Relaxed structures from a DFT study of interstitial W at the 1/2⟨111⟩ screw dislocation in W (Im-3m)

They can include metastable forms and reference structures, such as a clean host or a free molecule. Learned potentials proposed many of the starting structures, and made any amorphous part.

The defect in the perfect supercell (W217), relaxed in PBEsol with the first 27 atoms held:
217
Lattice="20.6059 0 -0.9107 11.5908 20.0759 0 0 0 8.1959" pbc="T T T"
W 7.727 8.923 0
W 15.454 13.384 0
W 19.318 15.615 0
W 6.439 11.153 0.911
W 18.03 13.384 0.911
W 5.152 8.923 1.821
W 9.015 11.153 1.821
W 24.47 11.153 1.821
W 20.606 13.384 1.821
W 7.727 8.923 2.732
W 15.454 13.384 2.732
W 19.318 15.615 2.732
W 6.439 11.153 3.643
W 18.03 13.384 3.643
W 5.152 8.923 4.553
W 9.015 11.153 4.553
W 24.47 11.153 4.553
W 20.606 13.384 4.553
W 7.727 8.923 5.464
W 15.454 13.384 5.464
W 19.318 15.615 5.464
W 6.439 11.153 6.375
W 18.03 13.384 6.375
W 5.152 8.923 7.285
W 9.015 11.153 7.285
W 24.47 11.153 7.285
W 20.606 13.384 7.285
W 17.8 1.937 -0.709
W 3.904 2.23 0.01
W 11.528 2.226 -0.025
W 7.72 4.47 -0.004
W 3.874 6.707 0.004
W 11.582 6.706 -0.001
W 19.328 6.707 0.016
W 15.456 8.947 0.01
W 23.186 8.933 0.004
W 11.588 11.158 0
W 19.32 11.161 0.005
W 23.182 13.38 -0.003
W 11.597 15.595 -0.005
W 27.039 15.599 -0.006
W 15.463 17.828 0.001
W 23.168 17.818 -0.007
W 11.613 20.067 0.011
W 19.307 20.064 -0.006
W 27.046 20.073 -0.019
W 15.421 4.689 0.12
W 19.842 2.338 0.251
W 6.444 2.229 0.91
W 14.082 2.241 0.934
W 2.625 4.49 0.926
W 10.285 4.471 0.898
W 18.05 4.473 0.935
W 6.441 6.703 0.911
W 21.911 6.715 0.924
W 14.139 6.76 0.94
W 10.297 8.931 0.911
W 18.035 8.937 0.918
W 14.166 11.162 0.913
W 21.895 11.158 0.914
W 10.303 13.377 0.907
W 25.755 13.376 0.906
W 14.171 15.604 0.91
W 21.89 15.603 0.906
W 10.32 17.808 0.902
W 18.03 17.833 0.909
W 25.753 17.831 0.901
W 14.203 20.046 0.915
W 29.659 19.994 0.946
W 21.867 20.062 0.898
W 8.992 2.228 1.801
W 16.74 2.234 1.812
W 5.169 4.475 1.826
W 12.846 4.491 1.818
W 9.008 6.704 1.817
W 12.866 8.946 1.828
W 20.611 8.933 1.829
W 16.746 11.161 1.825
W 12.88 13.38 1.821
W 9.017 15.599 1.816
W 16.745 15.606 1.821
W 24.465 15.605 1.814
W 12.891 17.832 1.823
W 20.6 17.832 1.815
W 28.329 17.821 1.812
W 16.757 20.06 1.824
W 24.441 20.054 1.801
W 1.526 2.225 1.91
W 20.646 4.511 1.875
W 16.76 6.728 1.854
W 11.538 2.227 2.686
W 7.72 4.472 2.725
W 3.873 6.705 2.74
W 11.575 6.71 2.731
W 19.326 6.707 2.748
W 15.455 8.941 2.743
W 23.186 8.933 2.737
W 11.589 11.158 2.734
W 19.32 11.161 2.735
W 7.725 13.376 2.729
W 23.181 13.38 2.73
W 11.596 15.601 2.725
W 27.04 15.598 2.721
W 15.464 17.831 2.734
W 23.168 17.824 2.716
W 19.308 20.063 2.723
W 27.038 20.071 2.71
W 3.941 2.228 2.764
W 19.363 2.23 2.818
W 15.443 4.483 2.759
W 11.645 20.06 2.757
W 6.44 2.23 3.643
W 14.123 2.23 3.556
W 10.269 4.477 3.62
W 6.441 6.7 3.644
W 14.152 6.719 3.649
W 10.297 8.929 3.645
W 14.167 11.16 3.646
W 21.895 11.157 3.644
W 10.302 13.376 3.639
W 25.755 13.376 3.639
W 14.173 15.607 3.64
W 21.89 15.604 3.637
W 10.319 17.817 3.636
W 18.029 17.834 3.641
W 25.75 17.83 3.626
W 21.864 20.06 3.618
W 29.633 20.053 3.615
W 2.607 4.476 3.667
W 18.038 4.466 3.665
W 21.909 6.713 3.658
W 18.036 8.938 3.654
W 14.202 20.058 3.665
W 8.939 2.231 4.521
W 12.826 4.476 4.528
W 9.015 15.596 4.542
W 24.465 15.604 4.545
W 20.597 17.832 4.545
W 28.316 17.808 4.52
W 24.43 20.025 4.499
W 1.341 2.233 4.599
W 16.746 2.226 4.563
W 5.162 4.472 4.562
W 20.636 4.482 4.573
W 9.006 6.703 4.551
W 16.747 6.716 4.563
W 12.873 8.935 4.559
W 20.61 8.932 4.56
W 16.745 11.161 4.556
W 12.88 13.378 4.551
W 16.745 15.606 4.554
W 12.895 17.825 4.554
W 16.751 20.063 4.56
W 11.355 2.234 5.375
W 19.403 2.219 5.44
W 15.417 4.542 5.429
W 27.026 20.063 5.439
W 3.887 2.231 5.484
W 7.713 4.474 5.461
W 3.87 6.704 5.47
W 11.579 6.703 5.462
W 19.323 6.706 5.473
W 15.453 8.938 5.469
W 23.186 8.934 5.468
W 11.59 11.156 5.464
W 19.321 11.161 5.468
W 7.724 13.375 5.46
W 23.181 13.379 5.46
W 11.604 15.59 5.457
W 27.041 15.6 5.457
W 15.463 17.83 5.469
W 23.165 17.822 5.45
W 11.624 20.045 5.467
W 19.301 20.061 5.459
W 13.646 2.123 6.123
W 10.331 17.776 6.345
W 29.655 19.847 6.254
W 6.435 2.23 6.375
W 2.603 4.475 6.387
W 10.268 4.489 6.37
W 18.031 4.463 6.393
W 6.439 6.702 6.376
W 14.151 6.728 6.383
W 21.908 6.719 6.381
W 10.299 8.931 6.375
W 18.037 8.938 6.38
W 14.167 11.159 6.378
W 21.894 11.157 6.377
W 10.303 13.374 6.372
W 25.755 13.376 6.37
W 14.174 15.605 6.375
W 21.89 15.604 6.37
W 18.028 17.832 6.374
W 25.748 17.829 6.358
W 21.845 20.046 6.359
W 14.186 20.064 6.387
W 15.688 2.523 7.085
W 1.352 2.234 7.31
W 8.975 2.229 7.275
W 5.162 4.471 7.291
W 12.858 4.469 7.274
W 20.68 4.534 7.286
W 9.008 6.706 7.284
W 16.756 6.742 7.288
W 12.873 8.941 7.29
W 20.611 8.935 7.291
W 16.745 11.161 7.287
W 12.882 13.378 7.285
W 9.014 15.589 7.275
W 16.745 15.607 7.287
W 24.465 15.602 7.279
W 12.889 17.829 7.286
W 20.596 17.829 7.281
W 28.32 17.794 7.282
W 24.397 20.003 7.284
W 16.75 20.065 7.289
W 7.725 13.375 8.194
